Relaxed structures from a DFT study of the aqueous cleavage of the Si-N bond of Si(NH2)3-N(SiH3)2 (a cluster model of silicon nitride) by HF with H3O⁺; 3 further explicit waters, its parts already together

They can include metastable forms and fragments. Learned potentials proposed many of the starting structures.

The reactants' complex (1 F, 22 H, 4 N, 4 O and 3 Si atoms, charge +1, singlet), relaxed in B3LYP-D4 in a continuum of water:
34
pbc="F F F"
N -0.042 -2.167 1.763
Si 0.314 -0.774 0.906
N -0.969 0.5 1.002
N 0.198 -1.21 -0.834
N 1.815 -0.12 1.328
Si 2.288 1.577 1.287
Si 3.1 -1.263 1.756
F -2.227 -1.507 -1.683
O -0.93 2.209 -1.202
O -2.726 0.851 -2.659
O 1.191 0.936 -2.354
O -3.349 -0.881 0.573
H -0.678 -2.878 1.406
H 0.058 -2.221 2.775
H -1.924 0.049 0.915
H -0.97 1.004 1.898
H -0.814 -1.363 -1.194
H 0.716 -2.074 -1.04
H 2.994 1.905 2.546
H 3.192 1.834 0.142
H 1.069 2.402 1.155
H 3.126 -2.379 0.783
H 2.91 -1.791 3.125
H 4.366 -0.497 1.687
H 0.544 1.578 -1.977
H -1.141 3.152 -1.131
H -1.636 1.801 -1.777
H -0.928 1.227 0.237
H -2.526 0.85 -3.607
H -2.545 -0.08 -2.348
H 2.068 1.277 -2.121
H -3.046 -1.173 -0.331
H -4.119 -0.313 0.418
H 0.621 -0.462 -1.442

The products' complex (1 F, 22 H, 4 N, 4 O and 3 Si atoms, charge +1, singlet), relaxed in B3LYP-D4 in a continuum of water:
34
pbc="F F F"
N -1.75 1.207 0.403
Si -1.351 -0.564 -0.328
N -0.928 -2.313 -1.116
N -1.735 -1.446 1.347
N 1.927 0.891 -1.782
Si 2.995 -0.362 -2.342
Si 2.339 2.385 -0.992
F -1.002 0.177 -1.822
O 0.277 -0.423 0.236
O 1.078 0.568 2.604
O -1.533 0.7 3.349
O -3.015 -0.795 -0.721
H -1.886 1.228 1.422
H -2.595 1.604 -0.016
H -1.657 -3.016 -0.963
H -0.046 -2.702 -0.771
H -1.014 -2.132 1.592
H -2.63 -1.943 1.321
H 2.253 -1.646 -2.38
H 3.542 -0.105 -3.701
H 4.124 -0.449 -1.386
H 2.723 3.466 -1.939
H 3.483 2.118 -0.09
H 1.164 2.851 -0.213
H -0.827 -2.221 -2.131
H 0.815 0.166 1.731
H 0.884 -0.007 -0.41
H -1.739 0.6 4.289
H 1.645 -0.091 3.03
H 1.031 0.922 -2.281
H -0.984 1.859 0.207
H -0.546 0.677 3.274
H -3.266 -0.411 -1.572
H -1.778 -0.792 2.15

An intermediate (1 F, 22 H, 4 N, 4 O and 3 Si atoms, charge +1, singlet), relaxed in B3LYP-D4 in a continuum of water:
34
pbc="F F F"
N 1.43 -1.056 1.047
Si -0.267 -0.034 0.791
N 0.735 1.577 1.256
N -1.086 -1.763 0.379
N -1.833 0.867 0.718
Si -2.783 1.06 2.149
Si -2.324 1.501 -0.816
F -0.48 -0.357 2.454
O 0.569 -2.203 -2.091
O 3.092 -1.326 -1.531
O 2.462 1.332 -1.688
O 0.125 0.249 -0.858
H 1.263 -2.009 1.383
H 2.006 -1.144 0.198
H 0.373 2.375 0.726
H 0.633 1.816 2.247
H -1.118 -2.39 1.189
H -2.057 -1.63 0.08
H -2.069 1.791 3.231
H -3.995 1.857 1.826
H -3.26 -0.229 2.719
H -3.656 2.145 -0.644
H -2.5 0.462 -1.865
H -1.422 2.556 -1.35
H 1.741 1.544 1.062
H 0.381 -2.352 -3.029
H 0.183 -0.545 -1.431
H 3.967 -1.61 -1.833
H 3.036 -0.355 -1.704
H 1.538 -2.025 -2.031
H 2.029 -0.632 1.762
H 2.344 1.745 -2.556
H 1.555 1.046 -1.406
H -0.612 -2.264 -0.385

An intermediate (1 F, 22 H, 4 N, 4 O and 3 Si atoms, charge +1, singlet), relaxed in B3LYP-D4 in a continuum of water:
34
pbc="F F F"
N 1.559 0.047 -0.078
Si -0.274 -0.189 -0.277
N 0.074 -0.519 -2.169
N -1.071 -1.68 -0.184
N -1.136 1.295 -0.504
Si -2.874 1.248 -0.308
Si -0.424 2.819 -0.955
F 2.412 -2.338 0.569
O 1.702 -2.922 -1.897
O 1.001 -1.988 2.698
O -0.021 2.176 2.809
O -0.372 -0.101 1.586
H 1.991 -0.899 0.19
H 1.797 0.693 0.684
H -0.801 -0.678 -2.679
H 0.55 0.243 -2.662
H 0.815 2.602 2.559
H -1.21 -2.311 -0.967
H -3.346 2.652 -0.398
H -3.263 0.681 1.004
H -3.525 0.454 -1.379
H 1.013 2.594 -1.241
H -0.551 3.823 0.13
H -1.078 3.369 -2.169
H 0.66 -1.371 -2.285
H 2.02 -2.782 -0.965
H 0.119 -0.832 2.105
H 2.506 -3.004 -2.43
H -0.706 2.822 2.572
H 0.473 -2.774 2.907
H 2.064 0.375 -0.908
H 1.575 -2.242 1.915
H -0.232 0.789 2.043
H -1.446 -2.051 0.683

An intermediate (1 F, 22 H, 4 N, 4 O and 3 Si atoms, charge +1, singlet), relaxed in B3LYP-D4 in a continuum of water:
34
pbc="F F F"
N 0.459 -1.449 -1.524
Si 0.235 0.106 -0.696
N 0.249 -0.861 1.005
N 0.078 0.945 -2.49
N 1.639 1.065 -0.29
Si 1.399 2.693 0.285
Si 3.232 0.401 -0.529
F -1.765 -2.534 -1.771
O -2.261 -2.565 0.925
O -0.753 0.772 3.297
O -2.85 -0.022 1.66
O -1.239 0.766 -0.394
H 0.847 -1.419 -2.469
H -0.553 1.697 3.09
H 0.092 -0.228 1.808
H 1.138 -1.337 1.185
H 0.927 0.869 -3.06
H -0.122 1.946 -2.406
H 0.559 3.464 -0.667
H 0.719 2.717 1.604
H 2.72 3.351 0.41
H 4.233 1.278 0.12
H 3.559 0.274 -1.973
H 3.302 -0.959 0.066
H -0.488 -1.581 1.071
H -2.22 -2.668 -0.05
H -2.616 -3.399 1.269
H -1.599 0.587 2.833
H -3.779 0.244 1.593
H -0.821 -2.068 -1.691
H 0.977 -2.166 -1.011
H -2.818 -0.99 1.459
H -1.79 0.517 0.388
H -0.689 0.552 -3.047

An intermediate (1 F, 22 H, 4 N, 4 O and 3 Si atoms, charge +1, singlet), relaxed in B3LYP-D4 in a continuum of water:
34
pbc="F F F"
N 0.692 -1.123 -1.173
Si 0.3 0.343 -0.114
N 0.553 -0.872 1.415
N -0.12 1.288 -1.76
N 1.613 1.377 0.337
Si 1.291 2.649 1.496
Si 3.234 1.248 -0.296
F -1.559 -2.345 -1.441
O -1.669 -2.816 1.099
O -2.53 -0.555 2.326
O -2.306 -0.28 -2.883
O -1.207 0.729 0.385
H 1.039 -0.898 -2.112
H -3.481 -0.384 2.247
H 1.503 -1.252 1.478
H -0.098 -1.679 1.413
H 0.648 1.366 -2.435
H -0.407 2.248 -1.544
H 0.661 2.094 2.718
H 2.598 3.259 1.84
H 0.395 3.687 0.931
H 3.705 2.562 -0.794
H 3.212 0.275 -1.415
H 4.184 0.773 0.741
H 0.393 -0.381 2.301
H -1.814 -3.753 1.292
H -1.7 -2.718 0.105
H -2.391 -1.461 1.957
H -3.169 0.043 -2.585
H -0.225 -1.69 -1.317
H 1.373 -1.778 -0.772
H -2.13 -1.094 -2.34
H -1.665 0.292 1.154
H -0.923 0.842 -2.25

An intermediate (1 F, 22 H, 4 N, 4 O and 3 Si atoms, charge +1, singlet), relaxed in B3LYP-D4 in a continuum of water:
34
pbc="F F F"
N 1.58 -0.039 0.189
Si 0.047 1.059 0.451
N -0.553 0.588 -1.338
N 0.955 2.556 -0.415
N -0.971 -0.461 1.17
Si -2.777 -0.265 1.085
Si -0.445 -0.942 2.842
F -1.326 2.034 0.602
O -0.499 -2.693 -0.442
O 1.464 -1.814 -1.856
O 1.686 0.425 -3.142
O 0.664 1.471 1.986
H 2.417 0.524 0.006
H 1.544 -0.765 -0.603
H -1.331 1.187 -1.632
H -0.881 -0.377 -1.442
H 1.574 3.033 0.249
H 1.531 2.318 -1.232
H -3.198 0.689 2.126
H -3.336 -1.605 1.372
H -3.157 0.154 -0.275
H -0.881 0.072 3.816
H 1.006 -1.195 2.849
H -1.159 -2.213 3.108
H 0.19 0.684 -2.062
H -1.237 -2.925 -1.025
H 1.459 0.322 -4.077
H -0.781 -1.317 0.571
H 1.673 -0.514 -2.748
H 0.275 -2.416 -1.058
H 1.81 -0.558 1.042
H 2.229 -2.407 -1.855
H 0.151 2.132 2.472
H 0.281 3.26 -0.736

An intermediate (1 F, 22 H, 4 N, 4 O and 3 Si atoms, charge +1, singlet), relaxed in B3LYP-D4 in a continuum of water:
34
pbc="F F F"
N 0.997 0.08 -1.221
Si -0.128 1.038 -0.207
N -1.578 0.567 -1.45
N 0.131 2.689 -1.253
N -0.648 -0.538 0.919
Si -2.115 -0.284 1.948
Si 0.75 -1.191 1.864
F -1.317 1.922 0.66
O -1.729 -2.398 -1.054
O 0.885 -2.638 -1.666
O 3.814 1.359 0.754
O 1.096 1.467 0.931
H 0.912 0.264 -2.222
H 0.967 -1.659 -1.435
H -2.447 1.064 -1.233
H -1.803 -0.44 -1.446
H 0.185 2.552 -2.268
H -0.6 3.389 -1.086
H -1.833 0.721 2.986
H -2.374 -1.591 2.601
H -3.257 0.059 1.082
H 1.994 -1.191 1.082
H 0.379 -2.59 2.19
H 0.856 -0.418 3.116
H -1.356 0.791 -2.426
H -0.815 -2.697 -1.295
H 4.044 0.453 1.007
H -0.93 -1.294 0.262
H 2.829 1.392 0.824
H -2.162 -3.153 -0.629
H 1.977 0.241 -0.988
H 1.461 -3.104 -1.042
H 0.798 2.014 1.671
H 1.017 3.124 -0.978
